Relaxed structures: amorphous SiO2/HfO2 with an oxide layer of 50% Be and 50% Yb

Each slab has the added oxide between SiO2 below and HfO2 above. Learned potentials melted, quenched and relaxed it. DFT then relaxed only its middle, for up to 12 steps.

A slab (Be4Hf24O106Si24Yb4), relaxed in r2SCAN:
162
Lattice="10.5 0 0 0 10.5 0 0 0 29" pbc="T T F"
O 2.996 5.014 5.391
O 5.246 6.572 5.732
O 5.366 3.873 5.792
Si 4.455 5.193 6.094
O 7.318 8.254 6.327
O 0.257 4.085 6.356
O 7.016 1.911 6.531
Si 1.819 4.564 6.459
O 10.146 8.079 6.681
Si 5.887 7.631 6.817
O 3.101 0.407 6.913
O 2.465 3.141 6.98
Si 5.922 2.995 7.052
O 1.563 6.036 7.122
O 4.772 8.794 7.07
Si 8.675 8.676 7.165
O 8.685 10.321 7.213
O 2.119 8.527 7.499
Si 8.118 1.306 7.565
Si 0.922 7.451 7.561
Si 3.418 9.474 7.646
Si 3.167 1.871 7.66
O 9.255 2.443 7.676
O 4.739 2.2 7.809
Si 10.026 3.853 7.809
O 4.248 5.209 7.752
O 6.521 4.073 8.143
O 9.201 5.213 8.21
O 6.17 6.789 8.19
O 8.483 7.932 8.59
Si 5.619 5.339 8.663
O 7.323 1.287 8.98
O 0.644 3.569 8.963
O 2.486 1.594 9.116
Si 9.276 6.598 9.108
O 0.328 7.123 9.055
O 3.622 9.763 9.248
O 5.144 5.167 10.193
Si 1.082 3.818 10.549
Si 7.027 1.094 10.565
O 2.514 4.675 10.574
O 8.788 6.346 10.591
O 5.844 10.45 10.622
Si 2.813 1.646 10.671
Si 4.367 9.815 10.669
O 4.129 2.64 10.788
O 8.496 0.53 11.045
Si 4.033 4.29 10.987
O 1.515 2.389 11.28
O 3.285 0.31 11.442
O 4.46 8.373 11.371
O 6.583 2.305 11.512
O 0.008 4.452 11.566
O 6.957 7.605 11.8
O 9.472 8.683 11.756
Si 8.542 7.325 11.863
Be 5.273 2.56 12.27
Si 9.091 10.191 12.268
O 4.509 4.177 12.536
Si 5.517 7.83 12.492
O 10.29 0.571 13.041
O 8.965 6.476 13.165
O 1.45 6.08 13.329
O 4.911 6.608 13.3
Hf 10.279 5.05 13.41
O 8.037 9.999 13.446
O 5.743 9.057 13.525
O 4.943 1.775 13.587
Be 4.414 5.264 13.622
O 0.363 3.153 14.087
Si 0.189 1.558 14.258
Be 3.852 1.191 14.523
Be 6.142 1.715 14.575
O 1.689 1.182 14.81
Si 2.176 6.219 14.77
O 3.733 10.156 14.78
O 3.407 5.076 14.859
Si 5.243 9.594 14.944
O 7.128 2.772 15.01
O 2.449 7.695 15.264
O 6.235 0.345 15.41
O 8.886 4.793 15.409
Yb 8.399 10.088 15.417
O 9.718 1.302 15.603
Yb 2.15 3.32 15.621
O 1.09 5.318 15.643
Yb 1.8 9.621 15.672
O 3.895 2.007 15.887
Si 7.603 3.959 15.944
O 10.136 8.92 15.879
O 5.402 8.568 16.186
O 6.291 4.784 16.536
Yb 10.177 5.282 17.217
O 0.666 3.166 17.33
O 8.359 3.317 17.418
O 3.22 3.608 17.617
O 0.97 7.142 17.571
O 3.207 10.208 17.572
O 0.678 10.478 17.612
Hf 4.37 1.612 17.75
O 8.791 6.97 17.665
O 8.581 10.342 17.67
Hf 9.915 1.622 17.777
Hf 4.765 4.964 17.864
O 3.857 6.814 17.887
Hf 10.081 8.569 17.856
Hf 4.651 8.727 17.979
O 5.665 0.194 18.347
O 5.635 2.997 18.479
O 6.312 8.374 19.013
O 0.937 5.164 19.145
Hf 1.902 3.451 19.194
Hf 7.396 3.558 19.213
O 6.23 5.378 19.172
Hf 7.621 6.84 19.239
Hf 2.149 6.864 19.165
Hf 7.379 10.222 19.219
Hf 1.931 10.405 19.248
O 0.707 1.697 19.42
O 3.311 1.626 19.533
O 8.391 1.672 19.529
O 0.93 8.674 19.472
O 3.433 5.054 19.701
O 8.695 5.082 19.677
O 3.433 8.701 19.699
O 8.723 8.661 19.69
O 2.224 3.382 21.321
O 7.475 3.381 21.313
O 2.236 6.892 21.318
O 7.487 6.892 21.308
O 2.223 10.404 21.323
O 7.474 10.404 21.312
O 4.753 3.388 21.517
O 10.004 3.387 21.519
O 4.763 6.892 21.506
O 10.015 6.891 21.509
O 4.752 10.394 21.517
O 10.004 10.394 21.518
Hf 3.636 1.641 21.809
Hf 8.887 1.64 21.802
Hf 3.648 5.14 21.799
Hf 8.9 5.139 21.795
Hf 3.647 8.642 21.801
Hf 8.9 8.641 21.793
Hf 0.979 3.387 22.908
Hf 6.231 3.387 22.901
Hf 0.985 6.889 22.902
Hf 6.237 6.89 22.893
Hf 0.978 10.392 22.909
Hf 6.231 10.393 22.901
O 2.274 1.643 23.29
O 5.082 1.642 23.33
O 7.524 1.642 23.281
O 10.33 1.64 23.331
O 2.282 5.14 23.272
O 5.092 5.145 23.322
O 7.532 5.139 23.264
O 10.341 5.144 23.326
O 2.281 8.643 23.273
O 5.093 8.639 23.323
O 7.532 8.644 23.262
O 10.34 8.637 23.325

A slab (Be4Hf24O106Si24Yb4), relaxed in r2SCAN:
162
Lattice="10.5 0 0 0 10.5 0 0 0 29" pbc="T T F"
O 10.183 8.895 5.468
O 0.717 1.18 5.691
O 9.416 6.224 5.739
O 10.373 3.712 5.817
O 7.665 4.291 6.089
O 4.187 0.811 6.186
O 5.076 3.48 6.231
Si 9.2 7.764 6.234
Si 0.645 10.102 6.163
O 7.568 8.087 6.288
O 2.205 9.547 6.319
O 2.51 2.918 6.368
Si 9.216 4.729 6.393
Si 0.905 2.618 6.494
O 4.89 8.663 6.641
Si 3.995 2.358 6.76
Si 6.223 4.49 6.837
O 5.842 6.102 6.798
Si 3.746 9.859 6.86
Si 6.169 7.696 7.097
O 10.27 10.38 7.497
O 9.73 7.758 7.769
O 9.373 4.705 8.023
O 0.59 2.769 8.114
O 4.166 2.169 8.38
O 6.368 3.982 8.365
Si 9.988 9.17 8.51
O 3.679 10.112 8.48
O 6.127 0.39 8.662
O 6.428 7.874 8.72
Si 10.389 3.931 9.036
Si 4.596 0.791 9.143
O 0.977 9.071 9.131
O 8.571 9.499 9.188
Si 7.456 0.125 9.569
O 8.293 1.491 9.69
O 1.001 4.89 9.735
Si 6.041 4.268 9.905
O 4.512 3.982 10.294
O 6.355 5.774 10.267
Si 6.431 7.358 10.259
O 9.611 3.481 10.372
O 4.497 0.776 10.717
Si 8.368 2.598 10.845
Si 0.866 8.744 10.787
O 6.974 3.385 10.895
O 0.744 7.151 10.992
O 7.895 7.607 10.95
Si 1.267 5.651 11.138
O 5.253 8.026 11.094
O 7.226 10.137 11.123
O 9.93 9.315 11.359
O 2.84 5.626 11.464
Si 8.329 9.002 11.644
Si 3.817 4.35 11.701
O 2.074 9.297 11.698
Yb 4.23 9.598 11.862
O 2.864 3.067 12.052
O 8.621 2.086 12.368
O 0.53 5.031 12.477
O 4.863 4.678 12.869
O 3.049 0.574 13.236
O 8.107 8.903 13.218
Si 2.637 2.119 13.314
Be 2.115 9.71 13.337
O 1.041 2.127 13.699
Si 8.549 2.552 13.91
O 3.425 8.687 13.875
Si 0.026 5.016 13.992
O 0.585 9.965 13.957
O 9.229 4.041 14.085
Yb 6.212 5.137 14.312
O 7.035 2.796 14.469
O 10.245 6.568 14.542
Si 0.426 0.948 14.621
O 3.398 2.82 14.593
Yb 9.392 8.585 14.713
O 9.337 1.373 14.767
O 5.524 7.155 14.938
Si 3.966 7.738 15.08
O 1.077 4.647 15.223
O 2.888 6.476 15.217
Yb 5.334 2.187 15.612
O 7.658 5.846 15.783
O 5.019 4.317 15.896
Hf 3.028 4.356 15.958
O 4.106 0.586 16.105
O 1.209 0.837 16.056
Be 6.756 7.225 16.082
O 7.783 8.804 16.209
Hf 0.951 6.622 16.28
O 0.493 8.559 16.284
Be 2.706 1.192 16.524
O 3.984 8.464 16.544
O 2.939 2.716 17.177
O 6.304 1.13 17.418
O 2.366 5.692 17.533
O 9.82 6.204 17.512
O 9.6 0.807 17.601
O 6.341 6.734 17.573
Hf 7.891 5.216 17.69
Hf 4.477 9.962 17.75
Hf 7.913 10.128 17.687
Hf 0.685 9.991 17.801
O 2.584 0.271 18.003
O 8.798 3.525 18.235
O 6.322 4.026 18.524
O 9.314 9.012 18.642
O 6.345 9.281 18.592
O 1.251 8.175 18.674
Be 4.973 4.463 19.103
O 4.074 8.323 19.14
Hf 2.608 2.056 19.185
Hf 6.097 2.071 19.24
Hf 9.775 2.128 19.183
O 0.987 3.102 19.206
Hf 2.645 6.843 19.18
Hf 9.894 7.207 19.253
Hf 5.911 7.486 19.279
O 4.27 3.2 19.507
O 4.562 0.713 19.592
O 7.986 6.28 19.565
O 0.801 0.579 19.684
O 7.864 0.998 19.654
O 4.514 5.844 19.651
O 0.916 5.978 19.826
O 2.67 1.907 21.34
O 6.169 1.904 21.341
O 9.675 1.909 21.342
O 2.668 7.157 21.339
O 6.173 7.153 21.337
O 9.68 7.159 21.34
O 2.666 4.629 21.537
O 6.169 4.627 21.534
O 9.67 4.63 21.533
O 2.671 9.88 21.54
O 6.17 9.877 21.534
O 9.672 9.88 21.539
Hf 0.921 0.495 21.826
Hf 4.419 0.493 21.825
Hf 7.919 0.491 21.826
Hf 0.919 5.746 21.823
Hf 4.417 5.741 21.819
Hf 7.918 5.742 21.821
Hf 2.666 3.156 22.926
Hf 6.166 3.155 22.925
Hf 9.669 3.158 22.926
Hf 2.67 8.405 22.925
Hf 6.17 8.403 22.923
Hf 9.673 8.407 22.927
O 0.919 1.865 23.299
O 4.418 1.86 23.299
O 7.915 1.86 23.297
O 4.418 4.301 23.347
O 7.918 4.302 23.348
O 0.92 7.113 23.299
O 4.421 7.108 23.292
O 7.92 7.11 23.292
O 0.915 4.307 23.352
O 4.422 9.55 23.35
O 0.922 9.555 23.356
O 7.918 9.552 23.351

A slab (Be4Hf24O106Si24Yb4), relaxed in r2SCAN:
162
Lattice="10.5 0 0 0 10.5 0 0 0 28" pbc="T T F"
O 1.71 0.561 5.038
O 2.025 3.406 5.166
O 2.77 6.049 5.428
O 9.518 6.581 5.418
O 8.828 3.955 5.477
O 4.935 7.755 5.541
O 2.35 8.626 5.546
O 10.242 9.147 5.512
Si 1.447 2 5.759
O 10.325 1.927 5.882
Si 1.227 9.735 5.882
O 7.623 1.511 5.987
Si 3.375 7.465 5.997
Si 2.111 4.739 6.142
O 7.717 8.217 6.093
Si 9.323 7.994 6.2
Si 8.882 2.516 6.254
Si 9.522 5.212 6.261
Si 6.15 8.318 6.513
O 0.576 4.932 6.64
O 5.924 9.937 6.605
Si 6.875 0.625 7.153
O 2.175 1.933 7.217
O 3.033 4.495 7.438
O 1.116 10.161 7.471
O 8.635 5.38 7.628
O 3.365 7.484 7.622
O 9.944 7.774 7.707
O 8.842 2.826 7.852
O 5.944 7.46 7.893
O 8.086 10.448 7.998
O 5.98 1.523 8.145
Si 1.67 0.915 8.369
Si 8.258 4.146 8.604
Si 4.543 7.228 8.711
O 6.67 3.954 8.827
O 2.915 0.034 9.026
Si 3.427 4.403 9
Si 5.814 2.662 9.247
O 4.291 3.071 9.209
O 4.307 5.747 9.34
Si 10.312 8.073 9.275
O 1.435 8.22 9.428
Si 8.431 0.039 9.646
O 1.05 1.749 9.579
Si 2.719 9.129 9.798
O 9.592 9.422 9.796
O 4.158 8.311 9.86
O 2.24 4.079 10.041
O 8.758 4.547 10.096
O 8.835 1.46 10.241
O 9.858 6.857 10.248
O 7.093 10.142 10.586
O 6.236 2.181 10.736
Si 1.665 2.723 10.787
Si 8.619 6.048 10.912
O 7.245 6.841 10.871
O 2.455 9.589 11.336
Si 6.263 0.733 11.49
O 4.772 0.15 11.611
O 2.709 1.771 11.653
Yb 9.068 2.938 11.719
O 0.542 3.247 11.747
Si 3.252 0.331 12.155
O 8.841 5.351 12.405
Yb 5.842 7.574 12.369
Be 2.469 8.592 12.665
O 3.762 7.676 12.917
O 6.78 0.974 13.007
O 1.073 8.243 13.135
O 6.455 5.927 13.435
O 9.418 1.712 13.458
O 7.591 3.389 13.507
Si 7.731 5.002 13.641
O 3.058 10.123 13.578
Be 7.893 1.775 13.825
O 5.834 9.043 14.002
O 4.358 1.742 14.643
Si 0.714 8.566 14.638
Hf 5.83 0.383 14.926
Hf 4.008 8.271 14.856
O 1.49 2.431 15.099
O 8.489 5.306 15.076
O 9.926 7.747 15.148
O 0.499 10.15 15.096
Hf 10.14 1.44 15.225
O 7.971 0.702 15.275
Si 3.094 2.233 15.513
Be 9.438 6.431 15.568
O 2.058 8.306 15.601
O 4.57 6.629 15.685
O 3.388 3.736 16.078
O 4.574 9.824 16.064
O 9.734 3.091 16.587
Yb 1.248 4.372 16.638
O 2.887 1.27 16.858
O 6.342 3.672 16.925
O 6.319 0.985 17.005
Hf 4.719 5.15 16.981
O 9.962 5.823 16.959
O 6.696 6.104 17.066
O 9.907 0.541 17.195
Hf 8.111 4.575 17.19
Yb 1.632 9.946 17.174
O 2.737 5.769 17.285
Hf 7.92 10.222 17.37
Be 4.722 9.72 17.662
O 8.508 8.365 18.045
O 6.164 9.119 17.956
O 3.421 8.98 18.103
O 0.956 8.32 18.292
O 1.226 3.207 18.359
Hf 9.991 2.06 18.54
Hf 6.222 2.272 18.512
O 4.501 3.433 18.617
Hf 9.99 7.069 18.611
Hf 2.723 7.205 18.625
Hf 6.651 7.317 18.585
Hf 2.987 2.132 18.703
O 8.2 3.191 18.665
O 4.753 6.34 18.866
O 8.106 0.702 19.047
O 1.247 0.767 19.073
O 4.636 0.836 19.056
O 8.226 5.919 19.065
O 1.1 5.959 19.193
O 2.916 1.931 20.715
O 6.416 1.938 20.72
O 9.91 1.934 20.709
O 2.924 7.179 20.71
O 6.431 7.186 20.714
O 9.915 7.18 20.705
O 2.921 4.652 20.911
O 6.42 4.658 20.917
O 9.92 4.652 20.906
O 2.923 9.904 20.902
O 6.421 9.908 20.909
O 9.917 9.907 20.899
Hf 1.169 0.519 21.188
Hf 4.671 0.522 21.201
Hf 8.169 0.526 21.194
Hf 1.17 5.765 21.192
Hf 4.671 5.77 21.199
Hf 8.173 5.773 21.196
Hf 2.917 3.181 22.302
Hf 6.418 3.188 22.307
Hf 9.916 3.182 22.298
Hf 2.922 8.433 22.293
Hf 6.426 8.435 22.299
Hf 9.921 8.434 22.289
O 1.161 1.885 22.663
O 4.664 1.888 22.676
O 8.169 1.892 22.672
O 1.168 4.329 22.726
O 4.665 4.331 22.731
O 8.17 4.336 22.727
O 1.17 7.138 22.658
O 4.676 7.138 22.669
O 8.181 7.142 22.671
O 1.172 9.579 22.713
O 4.671 9.579 22.723
O 8.174 9.585 22.721

A slab (Be4Hf24O106Si24Yb4), relaxed in r2SCAN:
162
Lattice="10.5 0 0 0 10.5 0 0 0 29" pbc="T T F"
O 8.546 9.016 5.455
O 9.991 1.163 5.652
O 8.214 6.169 5.685
O 1.482 3.083 6.081
O 9.409 3.753 6.098
Si 7.879 7.685 6.219
Si 9.007 10.452 6.207
O 6.736 4.058 6.281
O 7.59 0.715 6.424
Si 10.462 2.546 6.441
O 2.165 5.665 6.364
O 6.249 7.796 6.374
Si 8.198 4.75 6.528
O 4.088 3.887 6.701
O 3.49 7.952 6.668
Si 2.477 4.132 6.849
O 5.176 10.099 6.89
Si 4.969 8.501 7.112
Si 5.566 3.624 7.329
Si 2.273 7.023 7.262
O 0.841 7.789 7.311
Si 6.334 0.602 7.442
O 9.816 9.944 7.532
O 5.664 2.043 7.642
O 8.616 7.689 7.656
O 10.492 2.224 8.024
Si 10.016 8.405 8.033
O 8.33 4.993 8.145
O 2.137 4.033 8.434
O 5.89 4.426 8.728
O 4.992 8.235 8.701
O 6.987 0.029 8.807
O 2.608 6.528 8.787
Si 7.31 4.896 9.409
Si 0.043 1.525 9.484
O 9.919 7.769 9.559
O 9.333 0.496 9.678
O 1.439 0.71 9.733
Si 2.221 5.174 9.659
O 7.285 6.513 9.721
O 2.797 8.984 9.942
Si 4.355 8.469 10.142
Si 7.904 10.486 10.149
Si 8.464 7.443 10.276
O 0.841 4.925 10.49
O 10.331 2.605 10.639
O 7.92 8.924 10.644
O 4.79 7.024 10.667
Si 1.738 9.958 10.736
O 7.805 4.266 10.804
O 3.186 5.203 10.986
O 0.413 9.352 11.328
O 7.526 0.912 11.415
O 4.842 9.423 11.414
Si 0.535 3.71 11.585
O 8.803 6.627 11.729
Si 3.984 6.343 11.86
Si 8.445 5.01 12.134
O 2.599 10.396 12.116
O 1.645 3.008 12.501
O 9.864 4.365 12.528
O 3.213 7.685 12.55
Si 3.735 9.253 12.643
Yb 9.807 8.479 12.835
O 4.947 5.728 12.918
Si 7.667 0.72 13.029
O 7.476 4.808 13.408
O 8.083 9.688 13.357
O 6.245 1.012 13.667
Yb 2.293 1.447 13.735
Be 5.95 5.031 13.705
O 8.849 1.642 13.796
O 4.031 9.827 14.106
O 0.605 8.948 14.232
O 3.893 1.991 14.96
O 5.35 4.4 14.983
O 8.727 7.904 14.973
Be 7.976 9.352 14.985
Si 9.697 1.251 15.196
O 0.843 1.357 15.227
Hf 5.292 0.418 15.314
Be 5.026 2.963 15.257
Be 10.226 8.851 15.458
O 9.224 10.247 15.587
Yb 7.871 3.928 15.652
O 6.595 9.433 15.806
O 6.272 2.269 15.915
O 6.929 6.05 15.872
O 2.832 5.923 16.141
Si 8.324 6.838 16.139
O 9.453 2.5 16.225
O 9.515 5.682 16.156
Hf 4.769 5.738 16.47
O 0.23 8.057 16.741
Hf 1.052 6.061 17.099
O 4.979 0.308 17.402
O 8.02 7.708 17.53
Hf 0.889 2.064 17.604
O 2.28 0.464 17.675
O 7.655 3.937 17.732
O 1.67 3.988 17.707
O 4.656 4.286 17.746
O 10.299 0.367 17.827
O 5.027 7.316 17.765
Hf 6.383 9.215 17.943
O 7.492 0.43 17.981
Yb 6.315 2.272 18.082
O 2.098 7.474 18.112
Hf 1.064 9.294 18.126
O 10.164 5.797 18.783
O 10.056 2.489 19.029
Hf 3.707 0.488 19.16
Hf 3.28 3.828 19.166
Hf 8.943 0.543 19.276
Hf 8.858 4.119 19.261
Hf 8.946 7.406 19.335
Hf 3.674 7.597 19.297
O 4.656 2.241 19.365
O 4.911 9.295 19.387
O 10.165 9.033 19.495
O 2.185 2.143 19.623
O 7.609 9.093 19.703
O 2.428 9.296 19.743
O 7.693 2.265 19.808
O 2.895 5.707 19.757
O 7.751 5.79 19.827
O 3.595 0.466 21.383
O 8.848 0.469 21.391
O 3.594 3.97 21.384
O 8.844 3.971 21.391
O 3.596 7.469 21.383
O 8.847 7.467 21.39
O 1.068 0.473 21.582
O 6.32 0.475 21.582
O 1.066 3.973 21.579
O 6.319 3.975 21.582
O 1.069 7.472 21.581
O 6.32 7.475 21.584
Hf 2.182 2.224 21.867
Hf 7.434 2.224 21.874
Hf 2.183 5.723 21.867
Hf 7.434 5.724 21.876
Hf 2.184 9.223 21.868
Hf 7.435 9.224 21.875
Hf 4.847 0.472 22.968
Hf 10.1 0.473 22.974
Hf 4.847 3.973 22.968
Hf 10.1 3.972 22.973
Hf 4.847 7.473 22.969
Hf 10.099 7.472 22.973
O 3.552 2.221 23.338
O 8.804 2.224 23.347
O 3.554 5.724 23.339
O 8.805 5.725 23.349
O 3.554 9.221 23.34
O 8.806 9.22 23.348
O 0.745 2.224 23.395
O 5.993 2.223 23.396
O 0.747 5.722 23.394
O 5.994 5.723 23.396
O 0.746 9.224 23.394
O 5.994 9.225 23.395

A slab (Be4Hf24O106Si24Yb4), relaxed in r2SCAN:
162
Lattice="10.5 0 0 0 10.5 0 0 0 28" pbc="T T F"
O 1.194 2.421 5.149
O 9.444 0.815 5.508
O 1.853 4.984 5.531
O 3.773 2.955 5.574
O 1.628 7.661 5.626
O 5.391 8.342 5.782
O 7.312 9.922 5.807
O 5.031 0.62 5.923
Si 2.246 3.444 5.866
O 3.962 6.274 5.853
O 1.341 10.381 5.927
Si 0.433 1.247 5.97
O 9.752 8.802 6.097
Si 2.404 6.354 6.221
O 6.418 5.698 6.354
Si 0.856 8.887 6.365
Si 5.823 9.786 6.396
Si 8.786 10.09 6.36
Si 4.861 2.137 6.481
O 6.269 3.005 6.493
Si 5.295 6.881 6.496
Si 6.443 4.4 7.346
O 0.125 1.775 7.474
O 2.088 3.343 7.465
O 2.34 6.485 7.85
O 4.353 1.982 8.032
O 1.108 8.76 7.962
O 5.719 9.681 8.025
O 8.699 10.322 7.975
O 5.27 7.155 8.098
O 5.158 4.375 8.341
O 7.704 4.504 8.377
Si 0.986 2.712 8.454
Si 1.553 7.498 8.864
Si 5.941 8.342 8.954
O 0.121 3.906 9.101
Si 4.779 3.012 9.152
O 7.517 8.331 9.298
O 0.394 6.57 9.515
Si 8.449 9.688 9.482
O 1.552 1.807 9.683
O 6.338 2.672 9.688
Si 7.243 4.107 9.874
O 2.542 8.148 9.935
Si 0.469 5.095 10.222
O 7.733 0.351 10.324
O 5.071 8.647 10.286
Be 7.441 1.751 10.386
O 3.913 3.122 10.412
O 9.736 9.177 10.351
O 6.643 5.317 10.676
O 3.272 0.126 10.781
O 8.251 3.13 10.801
Si 3.587 9.022 10.796
O 1.839 4.886 10.983
Si 2.011 1.135 11.091
O 9.751 5.057 11.351
O 0.825 0.215 11.709
Si 10.382 9.397 11.84
Be 7.003 5.888 12.032
Si 8.938 3.906 12.143
Yb 3.356 4.056 12.09
O 2.232 2.244 12.306
O 0.833 8.105 12.282
O 3.417 8.496 12.315
O 6.566 7.165 12.664
O 7.691 4.676 12.916
O 9.592 2.773 13.003
O 9.32 9.582 13.028
Si 2.191 7.82 13.122
O 5.315 3.227 13.206
O 2.642 6.209 13.331
Be 6.553 3.961 13.755
Yb 0.864 2.572 14.027
Si 5.976 7.405 14.113
O 5.025 6.085 14.415
O 3.278 4.055 14.501
O 4.972 8.643 14.46
Si 3.47 5.681 14.657
O 2.18 8.31 14.652
O 4.873 0.71 14.903
Yb 9.188 8.812 14.914
O 1.331 0.848 15.036
Hf 4.766 2.673 15.097
O 0.571 4.423 15.079
O 10.426 7.223 15.13
O 7.224 7.687 15.154
O 6.474 3.835 15.286
Be 0.048 5.76 15.505
Si 4.606 9.767 15.534
O 2.957 6.063 16.138
Hf 1.636 7.776 16.481
O 3.252 9.672 16.474
O 3.131 2.419 16.622
O 0.491 9.426 16.837
O 5.654 9.516 16.849
O 8.252 9.556 16.821
Hf 1.673 0.757 16.926
O 5.646 2.304 17.022
O 0.448 2.378 17.013
O 8.15 2.363 17.012
Yb 1.651 4.148 17.019
O 8.23 5.884 16.951
O 0.55 6.037 17.071
O 5.714 5.959 17.105
Hf 7.032 7.559 17.249
Hf 7.034 4.184 17.273
Hf 7.106 0.702 17.459
O 3.152 7.716 18.181
O 3.283 4.313 18.445
Hf 9.618 2.446 18.501
Hf 4.255 2.467 18.465
Hf 4.299 6.032 18.477
Hf 9.64 5.951 18.514
Hf 9.715 9.415 18.498
Hf 4.253 9.465 18.489
O 3.182 0.685 18.558
O 8.435 7.725 18.641
O 8.489 4.179 18.714
O 0.475 0.621 18.87
O 5.713 0.611 18.942
O 8.458 0.642 18.854
O 5.753 4.106 18.914
O 0.463 4.185 18.927
O 5.671 7.795 18.896
O 0.412 7.749 18.965
O 4.551 2.444 20.574
O 9.801 2.445 20.572
O 4.55 5.947 20.573
O 9.8 5.947 20.571
O 4.55 9.444 20.571
O 9.8 9.447 20.571
O 1.829 2.438 20.768
O 7.078 2.439 20.769
O 1.828 5.937 20.768
O 7.079 5.937 20.77
O 1.828 9.438 20.768
O 7.078 9.438 20.767
Hf 0.715 0.688 21.057
Hf 5.965 0.687 21.056
Hf 0.716 4.188 21.056
Hf 5.966 4.189 21.058
Hf 0.716 7.688 21.054
Hf 5.966 7.688 21.056
Hf 3.301 2.437 22.158
Hf 8.552 2.438 22.158
Hf 3.301 5.937 22.157
Hf 8.552 5.938 22.156
Hf 3.302 9.436 22.156
Hf 8.552 9.438 22.157
O 4.597 0.69 22.528
O 9.847 0.693 22.53
O 4.596 4.192 22.529
O 9.847 4.193 22.526
O 4.597 7.692 22.529
O 9.847 7.693 22.527
O 2.156 0.687 22.582
O 7.406 0.688 22.581
O 2.155 4.187 22.583
O 7.406 4.188 22.585
O 2.156 7.686 22.58
O 7.407 7.688 22.582

A slab (Be4Hf24O106Si24Yb4), relaxed in r2SCAN:
162
Lattice="10.5 0 0 0 10.5 0 0 0 28" pbc="T T F"
O 4.05 3.231 5.208
O 6.595 4.036 5.28
O 1.349 4.02 5.46
O 7.47 6.649 5.471
O 6.12 1.372 5.617
O 5.039 7.69 5.626
O 3.249 5.728 5.691
Si 5.555 2.891 5.792
O 6.96 9.418 5.827
Si 2.902 4.169 5.94
O 9.084 4.483 5.879
Si 7.578 5.099 6.045
Si 6.583 7.89 6.107
O 8.576 0.774 6.299
Si 0.034 3.964 6.445
Si 3.808 7.034 6.455
Si 7.029 0.372 6.553
O 2.605 8.134 6.564
O 0.008 2.388 6.832
O 0.534 10.145 6.796
Si 9.966 0.881 7.109
O 5.448 2.96 7.399
O 2.979 3.756 7.531
Si 1.488 8.949 7.45
O 0.316 5.029 7.636
O 6.995 5.216 7.58
O 6.71 7.757 7.731
O 4.504 6.445 7.829
O 0.514 7.755 8.006
O 6.599 0.377 8.178
Si 6.077 6.374 8.298
Si 4.164 3.02 8.356
O 2.411 9.719 8.536
O 9.461 0.794 8.639
Si 0.559 6.25 8.647
O 3.743 1.508 8.764
O 2.129 6.069 9.196
Si 2.705 0.492 9.473
Si 7.054 0.929 9.615
O 1.298 1.246 9.67
O 3.999 3.852 9.747
O 7.116 2.461 9.857
O 10.013 6.279 9.855
O 6.152 6.364 9.885
Si 10.251 1.049 10.087
Si 2.573 4.823 10.111
O 1.381 3.883 10.464
O 3.353 0.086 10.908
O 10.093 10.128 10.885
O 7.099 10.498 10.874
O 9.702 2.206 11.025
Si 6.85 6.515 11.341
Be 4.07 3.334 11.377
O 3.415 5.153 11.493
O 7.937 5.294 11.469
O 7.807 7.795 11.69
Hf 9.659 6.514 11.773
Yb 7.88 3.058 11.881
O 5.496 3.348 11.947
O 2.978 2.403 12.135
O 0.598 8.087 12.095
O 5.565 6.574 12.341
Si 0.267 9.66 12.285
Si 2.979 0.76 12.364
Yb 0.923 3.542 12.547
O 0.773 5.668 12.482
O 1.428 0.242 12.655
Si 4.042 6.122 12.655
Yb 7.511 9.786 12.898
O 3.03 7.231 13.033
Be 1.492 7.013 13.083
O 9.471 3.528 13.258
O 3.972 0.368 13.546
Si 5.514 3.837 13.479
O 9.603 9.6 13.45
O 7.362 1.296 13.654
O 6.974 4.328 13.767
O 4.278 4.901 13.774
O 9.049 6.543 13.882
O 5.064 2.714 14.53
O 1.027 7.362 14.611
O 1.482 4.096 14.727
Yb 8.753 4.598 14.813
Hf 9.453 8.078 15.004
O 7.627 8.961 15.049
O 2.778 9.337 14.969
Si 3.587 0.245 15.26
O 2.523 1.588 15.278
Hf 6.631 1.612 15.446
Hf 3.34 3.57 15.403
O 5.21 0.224 15.709
Si 1.836 8.282 15.669
Be 0.932 4.316 16.182
O 7.457 3.331 16.322
O 4.105 5.108 16.426
O 0.436 8.886 16.381
O 10.063 4.987 16.554
O 8.641 7.196 16.699
O 7.614 0.475 16.86
O 10.299 1.736 16.884
O 4.374 2.55 16.924
Be 5.36 5.811 16.906
O 5.661 7.32 17.015
O 2.55 7.714 17.026
O 3.181 0.167 17.052
O 2.003 3.646 17.128
Hf 7.078 8.946 17.123
Hf 1.703 1.561 17.296
Si 9.472 6.091 17.649
Hf 9.247 0.674 18.237
O 5.755 5.03 18.184
Hf 7.246 3.708 18.276
O 0.229 6.781 18.317
O 5.503 9.479 18.325
Hf 4.623 0.851 18.399
Hf 3.984 3.997 18.373
Hf 4.202 7.674 18.431
Hf 1.083 8.533 18.386
O 0.671 10.472 18.442
O 8.4 9.295 18.624
O 8.386 5.431 18.654
O 5.758 2.45 18.858
O 3.304 5.905 18.947
O 2.974 2.114 18.961
O 8.452 2.299 18.986
O 2.926 9.098 19.033
O 4.38 0.562 20.573
O 9.629 0.563 20.566
O 4.378 4.058 20.574
O 9.627 4.06 20.569
O 4.375 7.556 20.567
O 9.625 7.558 20.562
O 1.85 0.561 20.767
O 7.097 0.558 20.764
O 1.847 4.059 20.768
O 7.096 4.057 20.766
O 1.844 7.559 20.757
O 7.095 7.558 20.756
Hf 8.211 5.809 21.045
Hf 2.961 9.308 21.049
Hf 8.211 9.308 21.043
Hf 2.964 2.311 21.058
Hf 8.213 2.308 21.051
Hf 2.961 5.811 21.051
Hf 0.372 7.559 22.149
Hf 0.375 0.558 22.154
Hf 5.626 0.556 22.158
Hf 0.372 4.059 22.157
Hf 5.625 4.057 22.159
Hf 5.624 7.556 22.151
O 4.327 2.311 22.537
O 9.576 2.311 22.528
O 4.325 5.812 22.529
O 9.574 5.814 22.524
O 4.327 9.307 22.524
O 9.576 9.31 22.519
O 1.518 2.309 22.581
O 6.77 2.305 22.577
O 1.517 5.812 22.575
O 6.769 5.809 22.573
O 1.519 9.306 22.573
O 6.771 9.304 22.573
